Relaxed crystal structures

Ca6N3I2Br (P-3m1), relaxed in r2SCAN:
{"group": "P-3m1", "cell": {"a": 3.772, "c": 21.379}, "sites": [["Ca", "2c", 0, 0, 0.285], ["Ca", "2d", "1/3", "2/3", 0.056], ["Ca", "2d", "1/3", "2/3", 0.6029], ["N", "1a", 0, 0, 0], ["N", "2d", "1/3", "2/3", 0.3411], ["I", "2d", "1/3", "2/3", 0.8295], ["Br", "1b", 0, 0, 0.5]]}

Mg6N3I2Br (P-3m1), relaxed in r2SCAN:
{"group": "P-3m1", "cell": {"a": 3.464, "c": 19.357}, "sites": [["Mg", "2c", 0, 0, 0.2902], ["Mg", "2d", "1/3", "2/3", 0.0507], ["Mg", "2d", "1/3", "2/3", 0.6084], ["N", "1a", 0, 0, 0], ["N", "2d", "1/3", "2/3", 0.3411], ["I", "2d", "1/3", "2/3", 0.8295], ["Br", "1b", 0, 0, 0.5]]}

Ca6N3I2Cl (P-3m1), relaxed in r2SCAN:
{"group": "P-3m1", "cell": {"a": 3.757, "c": 21.087}, "sites": [["Ca", "2c", 0, 0, 0.2895], ["Ca", "2d", "1/3", "2/3", 0.0569], ["Ca", "2d", "1/3", "2/3", 0.5965], ["N", "1a", 0, 0, 0], ["N", "2d", "1/3", "2/3", 0.3465], ["I", "2d", "1/3", "2/3", 0.8268], ["Cl", "1b", 0, 0, 0.5]]}

Sr6N3I2Br (P-3m1), relaxed in r2SCAN:
{"group": "P-3m1", "cell": {"a": 3.989, "c": 22.821}, "sites": [["Sr", "2c", 0, 0, 0.283], ["Sr", "2d", "1/3", "2/3", 0.0578], ["Sr", "2d", "1/3", "2/3", 0.6014], ["N", "1a", 0, 0, 0], ["N", "2d", "1/3", "2/3", 0.3409], ["I", "2d", "1/3", "2/3", 0.8296], ["Br", "1b", 0, 0, 0.5]]}
